Relaxed surfaces of TiPd5Si (P4/mmm)

Miller indices refer to the conventional cell with roughly a = 3.9 Å, c = 6.7 Å. A slab's termination, or an adsorbate's site, needn't be the most stable one. Unless it was free, the lattice is the bulk crystal's, which may come from another functional.

A (112) slab (25 Pd, 5 Si and 5 Ti atoms), relaxed in PBEsol:
35
Lattice="5.5236 0 0 0 8.7074 0 0 0 23.5407" pbc="T T F"
Pd 1.395 2.84 7.36
Pd 4.129 2.84 7.36
Si 0 0.822 7.493
Pd 2.762 5.135 7.522
Ti 0 5.132 7.688
Pd 1.355 7.541 7.669
Pd 4.169 7.541 7.669
Pd 1.383 1.074 9.474
Pd 4.14 1.074 9.474
Ti 2.762 3.435 9.553
Si 2.762 7.806 9.571
Pd 0 3.42 9.665
Pd 1.385 5.803 9.816
Pd 4.139 5.803 9.816
Pd 1.387 8.045 11.593
Pd 4.136 8.045 11.593
Ti 0 1.699 11.77
Pd 2.762 1.699 11.77
Si 0 6.053 11.77
Pd 1.387 4.061 11.947
Pd 4.136 4.061 11.947
Pd 1.385 6.303 13.725
Pd 4.139 6.303 13.725
Pd 0 8.686 13.876
Si 2.762 4.3 13.97
Ti 2.762 8.671 13.987
Pd 1.383 2.325 14.067
Pd 4.14 2.325 14.067
Pd 1.355 4.565 15.872
Pd 4.169 4.565 15.872
Ti 0 6.975 15.853
Si 0 2.576 16.048
Pd 2.762 6.971 16.018
Pd 1.395 0.559 16.181
Pd 4.129 0.559 16.181

A (101) slab (40 Pd, 8 Si and 8 Ti atoms), relaxed in PBEsol:
56
Lattice="3.9058 0 0 0 15.5645 0 0 0 28.2131" pbc="T T F"
Pd 1.953 14.592 7.51
Pd 1.953 12.017 8.138
Pd 1.953 4.409 8.193
Pd 0 0.758 8.436
Pd 0 8.448 8.421
Si 1.953 2.02 8.908
Si 1.953 9.721 8.893
Ti 0 13.63 9.036
Ti 0 5.846 9.221
Pd 0 3.226 9.74
Pd 0 10.948 9.735
Pd 1.953 7.437 9.962
Pd 1.953 15.302 10.047
Pd 1.953 4.853 10.809
Pd 1.953 12.621 10.764
Pd 1.953 2.215 11.429
Pd 1.953 9.973 11.4
Pd 0 6.523 11.742
Pd 0 14.287 11.714
Ti 0 3.838 12.447
Si 1.953 7.771 12.395
Ti 0 11.64 12.389
Si 1.953 15.547 12.414
Pd 0 1.234 13.136
Pd 0 9.019 13.113
Pd 1.953 5.525 13.421
Pd 1.953 13.306 13.393
Pd 1.953 2.88 14.122
Pd 1.953 10.665 14.091
Pd 1.953 0.239 14.82
Pd 1.953 8.02 14.792
Pd 0 4.526 15.1
Pd 0 12.311 15.077
Ti 0 1.905 15.824
Si 1.953 5.774 15.818
Ti 0 9.707 15.766
Si 1.953 13.563 15.799
Pd 0 7.023 16.471
Pd 0 14.823 16.499
Pd 1.953 3.572 16.813
Pd 1.953 11.331 16.784
Pd 1.953 0.925 17.449
Pd 1.953 8.693 17.404
Pd 1.953 13.808 18.166
Pd 1.953 6.108 18.251
Pd 0 2.598 18.478
Pd 0 10.319 18.473
Ti 0 7.7 18.992
Ti 0 15.48 19.177
Si 1.953 3.825 19.32
Si 1.953 11.525 19.305
Pd 0 5.098 19.792
Pd 0 12.788 19.777
Pd 1.953 9.137 20.02
Pd 1.953 1.528 20.076
Pd 1.953 14.517 20.703

A (100) slab (20 Pd, 4 Si and 4 Ti atoms), relaxed in PBEsol with the first 14 atoms held:
28
Lattice="3.9058 0 0 0 6.7311 0 0 0 28.3703" pbc="T T F"
Pd 1.953 0 11.256
Pd 0 1.92 11.256
Si 1.953 3.366 11.256
Pd 0 4.811 11.256
Ti 0 0 13.209
Pd 1.953 1.92 13.209
Pd 1.953 4.811 13.209
Pd 1.953 0 15.162
Pd 0 1.92 15.162
Si 1.953 3.366 15.162
Pd 0 4.811 15.162
Ti 0 0 17.115
Pd 1.953 1.92 17.115
Pd 1.953 4.811 17.115
Si 1.953 3.366 7.278
Pd 1.953 0 7.435
Pd 0 1.984 7.4
Pd 0 4.747 7.4
Ti 0 0 9.187
Pd 1.953 1.934 9.312
Pd 1.953 4.797 9.312
Pd 1.953 0 19.016
Pd 0 1.946 19.08
Pd 0 4.785 19.08
Si 1.953 3.366 19.18
Ti 0 0 20.769
Pd 1.953 1.769 21.051
Pd 1.953 4.962 21.051

A (001) slab (20 Pd, 4 Si and 4 Ti atoms), relaxed in PBEsol:
28
Lattice="5.5236 0 0 0 5.5236 0 0 0 28.1623" pbc="T T F"
Si 2.762 0 7.666
Pd 1.34 1.422 8.819
Pd 4.183 1.422 8.819
Pd 1.34 4.102 8.819
Pd 4.183 4.102 8.819
Ti 0 0 10.654
Pd 2.762 0 10.705
Pd 0 2.762 10.739
Ti 2.762 2.762 10.654
Pd 1.384 1.378 12.645
Pd 4.139 1.378 12.645
Pd 1.384 4.146 12.645
Pd 4.139 4.146 12.645
Si 2.762 0 14.091
Si 0 2.762 14.071
Pd 1.378 1.384 15.517
Pd 4.146 1.384 15.517
Pd 1.378 4.139 15.517
Pd 4.146 4.139 15.517
Pd 2.762 0 17.423
Ti 0 0 17.508
Pd 0 2.762 17.457
Ti 2.762 2.762 17.508
Pd 1.422 1.34 19.344
Pd 4.102 1.34 19.344
Pd 1.422 4.183 19.344
Pd 4.102 4.183 19.344
Si 0 2.762 20.497

A (213) slab (80 Pd, 16 Si and 16 Ti atoms), relaxed in PBEsol:
112
Lattice="8.7336 0 0 -3.4935 17.0608 0 0 0 25.7264" pbc="T T F"
Pd 7.961 1.702 7.493
Pd 0.028 4.217 7.616
Pd -1.762 12.571 7.712
Pd -0.796 8.138 7.943
Si 0.872 6.446 8.039
Pd -2.582 16.621 7.97
Si -0.911 14.905 8.064
Ti 1.714 2.183 8.274
Pd 2.667 4.72 8.257
Ti 0.091 10.706 8.307
Pd 0.886 13.243 8.263
Pd 3.491 0.072 8.547
Pd 1.777 8.634 8.542
Pd 4.374 2.7 8.712
Pd 2.614 11.253 8.746
Pd 5.275 5.209 8.887
Pd 3.493 13.749 8.926
Pd 6.139 0.611 9.235
Pd 4.408 9.195 9.235
Si 6.096 7.486 9.272
Si 4.33 15.987 9.319
Ti 6.978 3.25 9.38
Ti 5.17 11.816 9.531
Pd -0.883 5.837 9.607
Pd -2.649 14.332 9.631
Pd -1.775 9.778 9.842
Pd -0.015 1.164 9.973
Pd 0.871 3.784 10.15
Pd -0.868 12.314 10.193
Pd 1.757 6.355 10.29
Pd -0.011 14.884 10.319
Pd 2.635 1.707 10.639
Si 4.383 0.019 10.75
Ti 3.549 4.291 10.692
Si 2.664 8.547 10.737
Pd 0.889 10.237 10.654
Ti 1.772 12.84 10.737
Pd 4.389 6.875 10.922
Pd 2.621 15.404 10.968
Pd 5.259 2.239 11.283
Pd 3.499 10.772 11.323
Pd 6.125 4.839 11.498
Pd 4.364 13.363 11.54
Pd 6.982 7.451 11.614
Pd 5.232 15.951 11.66
Pd 7.866 2.789 11.998
Pd 6.111 11.304 12.011
Si -0.882 9.632 12.145
Si 0.879 1.099 12.197
Ti 0.004 5.382 12.183
Ti -1.75 13.917 12.231
Pd 0.886 7.96 12.339
Pd -0.87 16.487 12.375
Pd 1.748 3.32 12.695
Pd -0.012 11.851 12.72
Pd 2.628 5.903 12.846
Pd 0.866 14.43 12.88
Pd 3.506 8.483 13.006
Pd 1.745 17.014 13.031
Pd 4.364 3.847 13.352
Pd 2.607 12.374 13.388
Si 6.108 2.174 13.53
Ti 5.243 6.416 13.495
Ti 3.49 14.951 13.544
Si 4.376 10.701 13.581
Pd 7.855 0.484 13.729
Pd 6.116 9.029 13.715
Pd 6.995 4.383 14.066
Pd 5.245 12.883 14.112
Pd -0.871 6.971 14.186
Pd -2.632 15.494 14.228
Pd 1.728 1.034 14.443
Pd -0.005 9.562 14.403
Pd 0.872 4.93 14.758
Pd -0.896 13.459 14.805
Si 2.604 3.254 14.977
Ti 1.721 7.493 14.99
Si 0.829 11.786 14.989
Ti -0.056 16.042 15.034
Pd 4.352 1.566 15.087
Pd 2.604 10.096 15.073
Pd 3.504 5.45 15.407
Pd 1.736 13.978 15.437
Pd 4.361 8.019 15.533
Pd 2.622 16.549 15.577
Pd 7.002 2.109 15.754
Pd 5.269 10.555 15.885
Pd 6.143 6.002 16.095
Pd 4.376 14.497 16.12
Ti -1.676 8.517 16.195
Ti 0.009 0.023 16.347
Si -0.837 4.347 16.408
Pd 0.848 2.662 16.491
Pd -0.915 11.139 16.492
Si -2.603 12.848 16.454
Pd 0.001 6.584 16.801
Pd -1.781 15.124 16.839
Pd 2.613 0.573 17.015
Pd 0.879 9.081 16.98
Pd 3.496 3.201 17.18
Pd 1.716 11.7 17.185
Ti 3.402 9.627 17.42
Ti 5.273 1.089 17.452
Pd 2.608 7.09 17.463
Pd 0.826 15.614 17.469
Si 4.405 5.429 17.663
Si 2.622 13.887 17.687
Pd 6.076 3.712 17.756
Pd 4.289 12.196 17.783
Pd 5.255 7.763 18.014
Pd 3.465 16.116 18.11
Pd 7.76 1.571 18.233

A (111) slab (40 Pd, 8 Si and 8 Ti atoms), relaxed in PBEsol:
56
Lattice="5.5236 0 0 0 14.5514 0 0 0 24.9204" pbc="T T F"
Si 0 1.929 7.523
Pd 1.375 0.148 8.096
Pd 4.149 0.148 8.096
Pd 1.431 7.445 8.213
Pd 4.093 7.445 8.213
Pd 2.762 12.385 8.633
Pd 0 5.179 8.667
Ti 0 12.415 8.801
Ti 2.762 5.263 8.869
Pd 1.395 2.92 9.109
Pd 4.129 2.92 9.109
Pd 1.406 10.157 9.126
Pd 4.118 10.157 9.126
Si 2.762 1.032 9.822
Si 0 8.35 9.876
Pd 1.391 13.7 10.631
Pd 4.133 13.7 10.631
Pd 1.373 6.459 10.719
Pd 4.15 6.459 10.719
Ti 0 4.152 11.106
Ti 2.762 11.367 11.058
Pd 2.762 4.141 11.217
Pd 0 11.388 11.172
Pd 1.385 1.828 11.677
Pd 4.139 1.828 11.677
Pd 1.38 9.108 11.738
Pd 4.144 9.108 11.738
Si 0 14.504 12.41
Si 2.762 7.261 12.51
Pd 1.377 5.385 13.244
Pd 4.147 5.385 13.244
Pd 1.382 12.656 13.182
Pd 4.141 12.656 13.182
Pd 0 3.072 13.703
Pd 2.762 10.376 13.749
Ti 2.762 3.061 13.815
Ti 0 10.398 13.863
Pd 1.389 0.754 14.201
Pd 4.135 0.754 14.201
Pd 1.371 8.064 14.289
Pd 4.152 8.064 14.289
Si 2.762 13.415 15.045
Si 0 6.181 15.099
Pd 1.367 4.293 15.811
Pd 4.157 4.293 15.811
Pd 1.356 11.607 15.794
Pd 4.168 11.607 15.794
Ti 0 1.95 16.051
Ti 2.762 9.349 16.119
Pd 2.762 2.034 16.254
Pd 0 9.379 16.287
Pd 1.331 14.319 16.708
Pd 4.193 14.319 16.708
Pd 1.387 7.064 16.824
Pd 4.137 7.064 16.824
Si 2.762 5.284 17.398

A (213) slab (40 Pd, 8 Si and 8 Ti atoms), relaxed in PBEsol with the first 21 atoms held:
56
Lattice="8.7074 0 0 1.752 8.5561 0 0 0 25.5275" pbc="T T F"
Ti 5.203 4.283 10.796
Si 9.557 4.283 10.796
Pd 2.843 5.658 10.995
Pd 7.564 5.583 11.286
Pd 5.203 6.958 11.485
Pd 2.843 8.333 11.684
Pd 7.564 8.258 11.975
Ti 3.451 1.076 12.174
Si 7.805 1.076 12.174
Pd 1.091 2.451 12.373
Pd 5.812 2.376 12.664
Pd 3.451 3.751 12.863
Pd 1.091 5.125 13.062
Pd 5.812 5.05 13.353
Ti 3.451 6.425 13.552
Si 7.805 6.425 13.552
Pd 9.799 7.8 13.751
Pd 5.812 7.725 14.043
Pd 1.699 0.544 14.242
Pd 8.047 1.918 14.44
Pd 4.06 1.843 14.732
Pd 8.622 8.111 7.493
Pd 4.576 0.861 7.617
Pd 0.583 0.803 7.956
Si 2.566 2.139 8.054
Ti 6.903 2.103 8.265
Pd 4.607 3.542 8.291
Pd 9.313 3.438 8.563
Pd 6.921 4.814 8.736
Pd 4.64 6.169 8.923
Pd 9.338 6.117 9.252
Si 2.62 7.437 9.32
Ti 6.914 7.457 9.376
Pd 2.81 0.29 9.615
Pd 7.568 0.203 9.962
Pd 5.171 1.591 10.142
Pd 2.825 2.978 10.315
Pd 7.561 2.909 10.632
Ti 1.705 3.189 15.03
Si 6.031 3.19 14.968
Pd 8.025 4.589 15.092
Pd 4.064 4.518 15.429
Pd 1.715 5.886 15.578
Pd 8.106 7.286 15.87
Pd 4.067 7.221 16.116
Ti 0.024 0.067 16.234
Si 4.3 0.033 16.394
Pd 6.297 1.352 16.485
Pd 2.274 1.328 16.818
Pd 8.687 2.69 17.006
Pd 6.266 4.045 17.179
Ti 8.64 5.284 17.434
Pd 2.276 3.982 17.493
Si 4.275 5.4 17.686
Pd 6.289 6.668 17.76
Pd 2.17 6.708 18.046

A (214) slab (45 Pd, 9 Si and 9 Ti atoms), relaxed in PBEsol with the first 23 atoms held:
63
Lattice="8.7336 0 0 3.4935 9.7018 0 0 0 25.3425" pbc="T T F"
Pd 6.987 5.587 10.721
Pd 7.86 1.694 10.986
Ti 10.48 8.806 11.156
Pd 9.607 6.216 11.327
Pd 1.747 2.323 11.592
Si 2.62 4.584 11.762
Pd 4.367 9.435 11.762
Pd 3.493 6.845 11.933
Pd 4.367 2.952 12.198
Ti 3.493 0.362 12.368
Pd 6.114 7.474 12.539
Pd 6.987 3.581 12.803
Pd 6.114 0.991 12.974
Si 7.86 5.842 12.974
Pd 8.734 8.103 13.145
Pd 9.607 4.21 13.409
Ti 8.734 1.62 13.58
Pd 11.354 8.731 13.751
Pd 3.493 4.839 14.015
Pd 2.62 2.249 14.186
Si 4.367 7.099 14.186
Pd 5.24 9.36 14.357
Pd 6.114 5.467 14.621
Pd 4.362 7.488 7.453
Pd 2.696 2.472 7.819
Ti 3.654 5.037 7.844
Pd 6.989 8.225 7.955
Si 4.355 0.813 8.127
Pd 6.171 5.686 8.122
Pd 5.28 3.055 8.333
Pd 9.617 8.89 8.581
Pd 7.909 3.707 8.942
Ti 8.679 6.37 8.874
Pd 3.459 9.474 9.168
Si 0.848 2.034 9.255
Pd 2.538 6.914 9.277
Pd 1.733 4.345 9.483
Pd 2.592 0.432 9.759
Ti 5.241 7.579 9.829
Pd 4.386 4.956 10.179
Pd 5.23 1.07 10.382
Si 6.152 3.3 10.535
Pd 7.852 8.196 10.559
Ti 5.189 2.9 14.885
Pd 4.364 0.294 14.981
Pd 8.756 6.102 15.182
Pd 7.9 3.475 15.386
Si 9.611 8.372 15.431
Pd 6.981 0.922 15.543
Pd 2.634 6.726 15.811
Ti 1.784 4.105 16.061
Pd 0.889 1.443 16.234
Pd 5.249 7.367 16.437
Pd 4.345 4.741 16.636
Si 6.143 9.586 16.647
Pd 3.477 2.199 16.812
Ti 7.054 5.345 17.025
Pd 7.847 7.967 17.018
Pd 6.067 2.853 17.359
Pd 10.536 8.692 17.552
Pd 9.573 5.946 17.717
Si 7.801 1.231 17.757
Pd 8.748 3.43 17.941
